Relaxed surfaces of Mo15S19 (P63/m)

Miller indices refer to the conventional cell with roughly a = 9.2 Å, c = 19.0 Å. A slab's termination, or an adsorbate's site, needn't be the most stable one. Unless it was free, the lattice is the bulk crystal's, which may come from another functional.

A (10-10) slab (60 Mo and 76 S atoms), relaxed in RPBE:
136
Lattice="9.4067 0 0 0 19.2723 0 0 0 33.2419" pbc="T T F"
S 8.287 14.454 7.27
S 1.688 12.365 7.459
S 1.688 16.543 7.459
Mo 8.91 12.245 8.455
Mo 1.027 14.454 8.525
Mo 8.91 16.664 8.455
S 6.686 12.35 9.484
S 6.686 16.558 9.484
S 0.087 10.314 9.736
Mo 7.937 14.454 9.735
S 0.087 18.594 9.736
Mo 1.674 12.172 9.897
Mo 1.674 16.737 9.897
S 3.597 10.603 9.99
S 3.597 18.306 9.99
S 2.918 14.454 10.085
S 6.349 0.917 10.196
S 6.349 8.719 10.196
Mo 8.583 12.148 11.081
Mo 8.583 16.761 11.081
Mo 5.727 10.839 11.248
Mo 5.727 18.069 11.248
Mo 4.17 1.059 11.252
Mo 4.17 8.577 11.252
Mo 0.784 14.454 11.295
S 7.881 14.454 12.172
S 1.942 0.973 12.315
S 1.942 8.663 12.315
Mo 3.186 10.823 12.418
S 1.231 12.348 12.354
S 4.725 12.667 12.442
S 4.725 16.241 12.442
S 1.231 16.561 12.354
Mo 3.186 18.086 12.418
S 4.75 3.013 12.556
S 4.75 6.623 12.556
Mo 6.33 1.176 12.654
S 8.253 2.744 12.728
S 8.253 6.893 12.728
Mo 6.33 8.46 12.654
S 7.598 10.569 12.742
S 7.598 18.34 12.742
S 1.604 4.818 12.915
Mo 3.815 1.21 13.869
Mo 8.74 4.818 13.888
Mo 3.815 8.426 13.869
Mo 5.399 10.816 13.933
Mo 5.399 18.092 13.933
Mo 0.913 2.498 13.998
Mo 0.913 7.138 13.998
S 3.126 10.541 14.869
S 3.126 18.367 14.869
S 5.938 0.934 15.08
Mo 7.849 2.504 15.149
S 6.59 4.818 15.08
Mo 7.849 7.132 15.149
S 5.938 8.702 15.08
S 0.013 0.659 15.278
S 0.013 8.977 15.278
Mo 1.589 4.818 15.369
S 3.44 14.454 15.415
S 2.837 2.76 15.54
S 2.837 6.876 15.54
S 6.309 12.393 15.647
S 6.309 16.516 15.647
Mo 4.017 12.145 16.544
Mo 4.017 16.763 16.544
Mo 8.556 4.818 16.586
Mo 0.686 2.509 16.698
Mo 0.686 7.127 16.698
Mo 5.554 14.454 16.656
S 7.801 2.756 17.594
S 7.801 6.88 17.594
S 1.866 12.396 17.702
S 1.866 16.512 17.702
S 1.263 4.818 17.826
Mo 3.115 14.454 17.872
S 4.691 10.295 17.964
S 4.691 18.613 17.964
Mo 6.261 12.14 18.093
Mo 6.261 16.768 18.093
S 8.172 10.571 18.162
S 7.52 14.454 18.162
S 8.172 18.338 18.162
S 1.577 0.905 18.373
S 1.577 8.731 18.373
Mo 3.791 12.135 19.244
Mo 3.791 16.774 19.244
Mo 8.711 1.18 19.309
Mo 8.711 8.456 19.309
Mo 0.888 10.846 19.373
Mo 5.37 14.454 19.354
Mo 0.888 18.062 19.373
S 3.099 14.454 20.327
S 6.512 0.932 20.5
S 6.512 8.704 20.5
S 5.857 12.38 20.514
S 5.857 16.529 20.514
Mo 7.78 10.812 20.588
Mo 7.78 18.096 20.588
S 9.36 12.65 20.686
S 9.36 16.259 20.686
Mo 1.518 1.187 20.824
S 9.385 3.031 20.8
S 9.385 6.605 20.8
Mo 1.518 8.45 20.824
S 3.472 2.712 20.887
S 3.472 6.924 20.887
S 2.761 10.609 20.927
S 2.761 18.299 20.927
S 6.229 4.818 21.07
Mo 3.92 4.818 21.947
Mo 8.383 1.203 21.994
Mo 8.383 8.433 21.994
Mo 0.533 10.695 21.99
Mo 0.533 18.213 21.99
Mo 5.527 2.512 22.161
Mo 5.527 7.124 22.161
S 7.761 10.553 23.046
S 7.761 18.355 23.046
S 1.786 4.818 23.156
S 1.107 0.967 23.252
Mo 3.03 2.535 23.345
Mo 3.03 7.101 23.345
S 1.107 8.669 23.252
S 4.617 0.678 23.506
Mo 6.173 4.818 23.507
S 4.617 8.958 23.506
S 7.424 2.714 23.758
S 7.424 6.922 23.758
Mo 3.677 4.818 24.717
Mo 5.2 2.609 24.787
Mo 5.2 7.027 24.787
S 3.016 2.729 25.782
S 3.016 6.907 25.782
S 5.823 4.818 25.972

A (10-10) slab with OH added as an adsorbate (1 H, 60 Mo, 1 O and 76 S atoms), relaxed in RPBE with the first 68 atoms held:
138
Lattice="9.4067 0 0 0 19.2723 0 0 0 33.2419" pbc="T T F"
S 8.287 14.454 6.02
S 1.688 12.365 6.209
S 1.688 16.543 6.209
Mo 8.91 12.245 7.205
Mo 8.91 16.664 7.205
Mo 1.027 14.454 7.275
S 6.686 12.35 8.234
S 6.686 16.558 8.234
S 0.087 10.314 8.486
Mo 7.937 14.454 8.485
S 0.087 18.594 8.486
Mo 1.674 12.172 8.647
Mo 1.674 16.737 8.647
S 3.597 10.603 8.74
S 3.597 18.306 8.74
S 2.918 14.454 8.835
S 6.349 0.917 8.946
S 6.349 8.719 8.946
Mo 8.583 12.148 9.831
Mo 8.583 16.761 9.831
Mo 4.17 1.059 10.002
Mo 4.17 8.577 10.002
Mo 5.727 10.839 9.998
Mo 0.784 14.454 10.045
Mo 5.727 18.069 9.998
S 7.881 14.454 10.922
S 1.942 0.973 11.065
S 1.942 8.663 11.065
S 1.231 12.348 11.104
S 1.231 16.561 11.104
Mo 3.186 10.823 11.168
S 4.725 12.667 11.192
S 4.725 16.241 11.192
Mo 3.186 18.086 11.168
S 4.75 3.013 11.306
S 4.75 6.623 11.306
Mo 6.33 1.176 11.404
Mo 6.33 8.46 11.404
S 8.253 2.744 11.478
S 8.253 6.893 11.478
S 7.598 10.569 11.492
S 7.598 18.34 11.492
S 1.604 4.818 11.665
Mo 3.815 1.21 12.619
Mo 8.74 4.818 12.638
Mo 3.815 8.426 12.619
Mo 0.913 2.498 12.748
Mo 0.913 7.138 12.748
Mo 5.399 10.816 12.683
Mo 5.399 18.092 12.683
S 3.126 10.541 13.619
S 3.126 18.367 13.619
S 5.938 0.934 13.83
S 6.59 4.818 13.83
S 5.938 8.702 13.83
Mo 7.849 2.504 13.899
Mo 7.849 7.132 13.899
S 0.013 0.659 14.028
S 0.013 8.977 14.028
Mo 1.589 4.818 14.119
S 3.44 14.454 14.165
S 2.837 2.76 14.29
S 2.837 6.876 14.29
S 6.309 12.393 14.397
S 6.309 16.516 14.397
Mo 8.556 4.818 15.336
Mo 4.017 12.145 15.294
Mo 4.017 16.763 15.294
Mo 0.688 2.511 15.445
Mo 0.687 7.123 15.444
Mo 5.555 14.454 15.406
S 7.8 2.766 16.345
S 7.804 6.877 16.35
S 1.864 12.39 16.453
S 1.864 16.51 16.453
S 1.267 4.819 16.575
Mo 3.114 14.452 16.622
S 4.692 10.295 16.712
S 4.689 18.614 16.714
Mo 6.26 12.139 16.844
Mo 6.26 16.771 16.842
S 8.168 10.553 16.912
S 7.521 14.455 16.913
S 8.163 18.352 16.915
S 1.57 0.905 17.114
S 1.588 8.715 17.131
Mo 3.795 12.138 17.99
Mo 3.789 16.774 17.994
Mo 8.707 1.194 18.059
Mo 8.721 8.442 18.09
Mo 0.881 10.828 18.123
Mo 5.371 14.457 18.102
Mo 0.879 18.065 18.119
S 3.1 14.452 19.078
S 6.539 8.668 19.244
S 6.511 0.96 19.255
Mo 7.772 10.803 19.332
S 5.859 12.381 19.267
S 5.856 16.534 19.264
Mo 7.775 18.107 19.342
S 9.348 12.63 19.437
S 9.359 16.276 19.452
Mo 1.497 1.191 19.56
S 3.442 2.767 19.631
S 9.373 3.049 19.553
S 9.389 6.588 19.585
S 3.453 6.867 19.613
Mo 1.522 8.428 19.576
S 2.758 10.599 19.665
S 2.751 18.313 19.668
S 6.248 4.841 19.917
Mo 0.536 10.672 20.736
Mo 0.531 18.245 20.744
Mo 8.382 1.218 20.75
Mo 3.947 4.813 20.8
Mo 8.393 8.433 20.783
Mo 5.497 2.533 20.941
Mo 5.516 7.129 20.876
S 7.756 10.562 21.795
S 7.756 18.374 21.799
S 1.109 1 22.013
S 1.113 8.645 22.02
S 4.548 9.101 21.955
Mo 3.083 2.576 22.114
S 1.848 4.877 22.072
Mo 3.108 7.13 22.062
S 4.604 0.632 22.201
Mo 6.173 4.815 22.384
S 7.41 2.682 22.534
S 7.389 6.877 22.52
Mo 3.85 4.847 23.533
Mo 5.193 2.456 23.595
Mo 5.367 7.645 23.552
S 3.365 6.95 24.538
H 6.009 9.994 24.477
S 3.04 2.784 24.576
O 6.025 9.044 24.68
S 5.935 4.394 24.845
